Relaxed structures: I-42d CuAlS2(110) on Fm-3m CdF2(110)

1 cell of CuAlS2(110) on 2 of CdF2(110), with [1-1-1] along [1-1-2]; the film is strained by +3.0% and +1.9% in the plane and −2.0% along its normal. The learned potential PET-MAD placed the film on the substrate, for up to three pairs of terminations. DFT then relaxed up to 6 Å on each side of the interface, with the rest of the substrate held and the rest of the film rigid, and the same atoms of each slab alone.

The interface (10 Al, 20 Cd, 10 Cu, 40 F and 20 S atoms), relaxed in r2SCAN+rVV10:
100
Lattice="3.8031 5.3784 0 -3.8031 5.3784 0 0 0 50.4" pbc="T T F"
F 0.003 1.417 7.202
F -0.002 3.964 7.196
F 0.003 6.795 7.202
F -0.002 9.342 7.196
Cd -1.9 2.69 7.393
Cd 1.903 2.69 7.393
Cd -0.001 5.378 9.043
Cd 3.802 5.378 9.043
F -1.903 4.059 9.179
F 1.9 4.059 9.179
F -1.901 6.697 9.175
F 1.902 6.697 9.175
F -0.001 1.342 11.024
F -0.002 4.034 11.023
F -0.001 6.721 11.024
F -0.002 9.412 11.023
Cd 1.901 2.689 11.059
Cd 1.901 8.067 11.059
Cd 0 0 12.925
F -1.902 4.034 12.925
F 1.902 4.034 12.925
Cd 0 5.378 12.925
F -1.902 6.723 12.925
F 1.902 6.723 12.925
F 0 1.345 14.826
Cd -1.902 2.689 14.826
Cd 1.902 2.689 14.826
F 0 4.034 14.826
F 0 6.723 14.826
F 0 9.412 14.826
Cd 0 0 16.728
F -1.902 4.034 16.728
F 1.902 4.034 16.728
Cd 0 5.378 16.728
F -1.902 6.723 16.728
F 1.902 6.723 16.728
F 0 1.345 18.629
Cd -1.902 2.689 18.629
Cd 1.902 2.689 18.629
F 0 4.034 18.629
F 0 6.723 18.629
F 0 9.412 18.629
F 1.906 4.069 20.427
Cd 0.003 0.008 20.532
Cd -0.008 5.389 20.525
F -1.908 6.706 20.505
F -1.912 4.019 20.561
F 1.905 6.737 20.637
Cd 1.898 2.731 22.311
F 0.131 4.086 22.358
F -0.141 9.466 22.394
Cd -1.906 2.709 22.495
F -0.122 6.765 22.539
F 0.119 1.383 22.566
F -1.877 4.404 23.87
Cd 0.037 5.394 24.34
Cd 3.777 5.392 24.349
F 1.886 6.673 24.31
F 1.81 3.692 24.409
F -1.857 6.799 25.168
Al 1.946 2.907 26.108
S -0.016 4.128 26.549
S -0.032 9.546 26.491
Cu -1.974 3.083 26.911
S -1.862 6.952 28.144
Cu 0.118 0.174 28.33
Al -0.059 5.594 28.316
S 1.907 6.776 28.346
Cu 1.897 2.835 30.07
Al -1.896 2.854 30.112
S -0.033 4.174 30.093
S 0.031 9.531 30.152
Al 0.005 0.166 31.943
Cu 0.011 5.555 31.938
S 1.941 6.864 31.921
S -1.925 6.852 31.966
S -0.024 9.541 33.747
Cu -1.892 2.868 33.776
Al 1.907 2.855 33.769
S 0.039 4.175 33.792
Cu 0.011 0.176 35.596
Al 0.005 5.545 35.602
S -1.863 6.864 35.579
S 1.878 6.852 35.624
Al -1.896 2.855 37.427
Cu 1.911 2.868 37.434
S -0.024 4.163 37.405
S 0.039 9.553 37.45
S 1.943 6.824 39.221
Al 0.03 0.148 39.272
Cu -0.004 5.544 39.349
S -1.917 6.864 39.259
S -0.004 9.486 41.045
Al 1.874 2.869 41.093
S -0.051 4.08 41.134
Cu 1.786 7.942 41.243
Al 0.147 5.991 42.287
Cu -0.041 0.545 42.37
S -1.826 6.879 42.861
S 1.914 6.82 43.203

The strained slab of I-42d CuAlS2(110) alone (10 Al, 10 Cu and 20 S atoms), relaxed in r2SCAN+rVV10:
40
Lattice="3.8031 5.3784 0 -3.8031 5.3784 0 0 0 30.24" pbc="T T F"
S -0.008 9.541 6.589
S 0.047 4.203 6.919
Cu -1.972 3.231 7.4
Al 2.024 3.308 7.485
Cu 3.684 5.296 8.55
Al -0.046 5.56 8.697
S -1.966 6.785 8.663
S 1.872 6.812 8.757
Al -1.897 2.848 10.536
Cu 1.87 2.85 10.475
S -0.045 4.188 10.536
S 0.022 9.531 10.578
Al -0.015 0.177 12.377
Cu -0.009 5.565 12.371
S -1.945 6.862 12.399
S 1.92 6.875 12.354
Cu -1.913 2.879 14.209
Al 1.887 2.865 14.202
S 0.019 4.185 14.225
S -0.044 9.552 14.18
Cu -0.009 0.187 16.029
Al -0.016 5.555 16.035
S -1.883 6.875 16.012
S 1.858 6.862 16.057
S -0.044 4.173 17.838
Al -1.916 2.865 17.86
Cu 1.891 2.879 17.867
S 0.019 9.564 17.884
Al 0.01 0.158 19.706
S 1.923 6.835 19.654
S -1.938 6.874 19.692
Cu -0.024 5.555 19.782
Al 1.854 2.88 21.527
S -0.024 9.497 21.478
S -0.072 4.09 21.567
Cu 1.765 7.953 21.676
Al 0.127 6.002 22.72
Cu -0.061 0.555 22.803
S -1.846 6.89 23.294
S 1.893 6.83 23.637
